Relaxed structures: P-1 HfZrO4(001) [baddeleyite (001)] on P2/c YTaO4(001)

1 cell of HfZrO4(001) on 1 of YTaO4(001), with [100] along [100]; the film is strained by +4.6% and −0.2% in the plane and −2.1% along its normal. The learned potential PET-MAD placed the film on the substrate, for up to three pairs of terminations. DFT then relaxed up to 6 Å on each side of the interface, with the rest of the substrate held and the rest of the film rigid, and the same atoms of each slab alone.

The interface (8 Hf, 60 O, 7 Ta, 7 Y and 8 Zr atoms), relaxed in r2SCAN+rVV10:
90
Lattice="5.1082 0 0 0 5.4317 0 0 0 51.84" pbc="T T F"
O 0.202 2.719 6.652
O 3.307 0.319 6.823
Ta 4.409 1.507 7.699
Y 1.83 4.14 7.742
O 0.621 0.375 8.451
O 3.093 2.471 8.791
O 0.446 2.992 9.262
O 3.041 5.033 9.516
Y 1.645 1.291 10.342
Ta 4.214 3.819 10.353
O 0.248 5.043 11.16
O 2.868 3.033 11.567
O 0.135 2.419 11.778
O 2.726 0.444 12.195
Ta 3.907 1.658 12.987
Y 1.353 4.16 12.987
O 5.089 0.444 13.78
O 2.576 2.378 14.262
O 4.938 3.053 14.342
O 2.425 4.988 14.824
Y 1.053 1.271 15.616
Ta 3.607 3.774 15.616
O 4.788 4.988 16.409
O 2.275 3.053 16.891
O 4.637 2.378 16.971
O 2.124 0.444 17.453
Ta 3.306 1.658 18.246
Y 0.752 4.16 18.246
O 4.488 0.444 19.038
O 1.978 2.388 19.514
O 4.344 3.044 19.618
O 1.842 4.997 20.065
Y 0.465 1.283 20.876
Ta 3.012 3.795 20.872
O 4.225 4.984 21.642
O 1.697 3.055 22.141
O 4.051 2.407 22.291
O 1.609 0.446 22.655
Ta 2.72 1.656 23.533
Y 0.164 4.139 23.487
O 3.99 0.443 24.227
O 1.32 2.44 24.703
O 3.759 2.84 25.109
O 1.249 5.178 25.154
Hf 0.011 1.198 25.931
Zr 2.313 3.874 26.268
O 3.796 5.263 26.73
O 0.676 2.82 27.239
O 1.059 0.266 27.608
O 3.02 3.209 28.159
Zr 4.662 4.511 28.528
Hf 1.764 1.743 28.933
O 3.467 0.612 29.239
O 0.225 2.908 29.883
O 0.681 0.109 30.139
O 2.493 2.355 30.884
Hf 4.242 1.282 31.102
Zr 1.347 3.988 31.508
O 3.107 5.07 31.717
O 4.886 2.815 32.486
O 0.26 0.227 32.688
O 2.037 3.409 33.457
Zr 3.796 4.491 33.666
Hf 0.901 1.767 34.072
O 2.651 0.696 34.285
O 4.456 2.931 35.045
O 4.933 0.135 35.243
O 1.632 2.366 35.999
Hf 3.381 1.294 36.216
Zr 0.486 4 36.623
O 2.246 5.082 36.832
O 4.025 2.827 37.6
O 4.507 0.239 37.802
O 1.176 3.421 38.571
Zr 2.935 4.503 38.78
Hf 0.04 1.778 39.186
O 1.79 0.707 39.399
O 3.623 2.971 40.12
O 4.057 0.167 40.436
O 0.8 2.41 41.074
Hf 2.5 1.285 41.379
Zr 4.759 3.991 41.721
O 1.349 5.157 42.036
O 3.279 2.79 42.62
O 3.556 0.276 43.18
O 0.482 3.285 43.602
Zr 1.986 4.562 44.075
Hf 4.341 1.912 44.26
O 0.815 0.593 44.788
O 3.126 3.204 45.174

The strained slab of P-1 HfZrO4(001) [baddeleyite (001)] alone (8 Hf, 32 O and 8 Zr atoms), relaxed in r2SCAN+rVV10:
48
Lattice="5.1082 0 0 0 5.4317 0 0 0 33.6" pbc="T T F"
O 1.178 5.283 6.771
O 3.474 2.462 7.199
Hf 5.085 1.138 7.691
Zr 2.313 3.937 7.887
O 3.836 5.198 8.34
O 0.742 2.789 8.782
O 1.035 0.274 9.319
O 2.944 3.361 9.931
Zr 4.653 4.505 10.226
Hf 1.805 1.783 10.57
O 3.506 0.667 10.862
O 0.239 2.903 11.512
O 0.682 0.1 11.82
O 2.513 2.363 12.542
Hf 4.262 1.291 12.759
Zr 1.367 3.997 13.165
O 3.127 5.078 13.375
O 4.906 2.824 14.143
O 0.28 0.236 14.345
O 2.056 3.418 15.114
Zr 3.816 4.5 15.323
Hf 0.921 1.775 15.729
O 2.671 0.704 15.942
O 4.476 2.939 16.702
O 4.953 0.144 16.901
O 1.652 2.375 17.656
Hf 3.401 1.303 17.873
Zr 0.506 4.009 18.28
O 2.266 5.09 18.489
O 4.045 2.836 19.258
O 4.527 0.248 19.46
O 1.196 3.43 20.228
Zr 2.955 4.512 20.437
Hf 0.06 1.787 20.843
O 1.81 0.716 21.057
O 3.643 2.979 21.778
O 4.077 0.175 22.093
O 0.82 2.419 22.731
Hf 2.52 1.294 23.036
Zr 4.779 4 23.378
O 1.369 5.165 23.694
O 3.299 2.798 24.277
O 3.576 0.284 24.837
O 0.501 3.294 25.259
Zr 2.006 4.571 25.732
Hf 4.361 1.92 25.917
O 0.835 0.602 26.446
O 3.146 3.213 26.831

The interface (8 Hf, 60 O, 7 Ta, 7 Y and 8 Zr atoms), relaxed in r2SCAN+rVV10:
90
Lattice="5.1082 0 0 0 5.4317 0 0 0 51.84" pbc="T T F"
O 0.202 2.719 6.658
O 3.307 0.319 6.829
Ta 4.409 1.507 7.705
Y 1.83 4.14 7.748
O 0.621 0.375 8.457
O 3.093 2.471 8.797
O 0.446 2.992 9.268
O 3.041 5.033 9.522
Y 1.645 1.291 10.348
Ta 4.214 3.819 10.359
O 0.248 5.043 11.166
O 2.868 3.033 11.573
O 0.135 2.419 11.784
O 2.726 0.444 12.201
Ta 3.907 1.658 12.993
Y 1.353 4.16 12.993
O 5.089 0.444 13.786
O 2.576 2.378 14.268
O 4.938 3.053 14.348
O 2.425 4.988 14.83
Y 1.053 1.271 15.622
Ta 3.607 3.774 15.622
O 4.788 4.988 16.415
O 2.275 3.053 16.897
O 4.637 2.378 16.977
O 2.124 0.444 17.459
Ta 3.306 1.658 18.252
Y 0.752 4.16 18.252
O 4.488 0.444 19.044
O 1.98 2.388 19.52
O 4.346 3.044 19.624
O 1.843 4.998 20.072
Y 0.466 1.283 20.881
Ta 3.015 3.796 20.878
O 4.226 4.985 21.649
O 1.701 3.057 22.148
O 4.054 2.407 22.296
O 1.607 0.45 22.661
Ta 2.721 1.659 23.538
Y 0.17 4.138 23.496
O 3.993 0.442 24.23
O 1.33 2.448 24.714
O 3.752 2.853 25.106
O 1.273 5.166 25.159
Zr 0.01 1.176 25.943
Hf 2.326 3.857 26.273
O 3.808 5.215 26.738
O 0.7 2.824 27.247
O 1.073 0.209 27.617
O 3.069 3.155 28.134
Hf 4.704 4.441 28.522
Zr 1.802 1.692 28.931
O 3.499 0.53 29.24
O 0.248 2.869 29.883
O 0.703 0.006 30.142
O 2.492 2.275 30.902
Zr 4.252 1.193 31.111
Hf 1.357 3.918 31.517
O 3.107 4.989 31.73
O 4.912 2.754 32.49
O 0.281 0.118 32.689
O 2.088 3.318 33.444
Hf 3.837 4.39 33.661
Zr 0.942 1.684 34.068
O 2.702 0.603 34.277
O 4.481 2.857 35.046
O 4.963 0.013 35.248
O 1.632 2.263 36.016
Zr 3.391 1.181 36.225
Hf 0.496 3.906 36.631
O 2.246 4.977 36.845
O 4.051 2.742 37.605
O 4.528 0.106 37.803
O 1.228 3.306 38.559
Hf 2.976 4.378 38.776
Zr 0.081 1.673 39.182
O 1.841 0.591 39.391
O 3.65 2.873 40.128
O 4.085 0.005 40.436
O 0.806 2.285 41.088
Zr 2.51 1.141 41.384
Hf 4.749 3.861 41.736
O 1.37 4.989 42.026
O 3.284 2.658 42.635
O 3.617 0.079 43.159
O 0.498 3.148 43.601
Hf 2.036 4.384 44.022
Zr 4.385 1.75 44.279
O 0.91 0.428 44.759
O 3.168 3.072 45.168

The strained slab of P-1 HfZrO4(001) [baddeleyite (001)] alone (8 Hf, 32 O and 8 Zr atoms), relaxed in r2SCAN+rVV10:
48
Lattice="5.1082 0 0 0 5.4317 0 0 0 33.6" pbc="T T F"
O 1.202 5.218 6.784
O 3.44 2.427 7.219
Zr 5.095 1.102 7.667
Hf 2.325 3.91 7.938
O 3.868 5.141 8.343
O 0.745 2.779 8.798
O 1.076 0.204 9.313
O 2.98 3.327 9.94
Hf 4.714 4.436 10.216
Zr 1.847 1.723 10.567
O 3.557 0.593 10.851
O 0.269 2.863 11.514
O 0.714 5.428 11.816
O 2.519 2.276 12.556
Zr 4.278 1.194 12.765
Hf 1.383 3.919 13.171
O 3.133 4.99 13.384
O 4.938 2.755 14.144
O 0.307 0.119 14.343
O 2.115 3.319 15.098
Hf 3.864 4.391 15.315
Zr 0.968 1.686 15.722
O 2.728 0.604 15.931
O 4.508 2.859 16.7
O 4.99 0.015 16.901
O 1.658 2.265 17.67
Zr 3.417 1.183 17.879
Hf 0.523 3.907 18.285
O 2.272 4.979 18.498
O 4.077 2.743 19.258
O 4.555 0.107 19.457
O 1.254 3.308 20.212
Hf 3.003 4.38 20.43
Zr 0.108 1.674 20.836
O 1.867 0.593 21.045
O 3.676 2.874 21.782
O 4.111 0.006 22.09
O 0.832 2.287 22.742
Zr 2.536 1.142 23.038
Hf 4.775 3.863 23.39
O 1.396 4.99 23.679
O 3.311 2.659 24.289
O 3.643 0.081 24.813
O 0.525 3.149 25.255
Hf 2.063 4.385 25.676
Zr 4.412 1.751 25.932
O 0.936 0.429 26.413
O 3.194 3.073 26.822
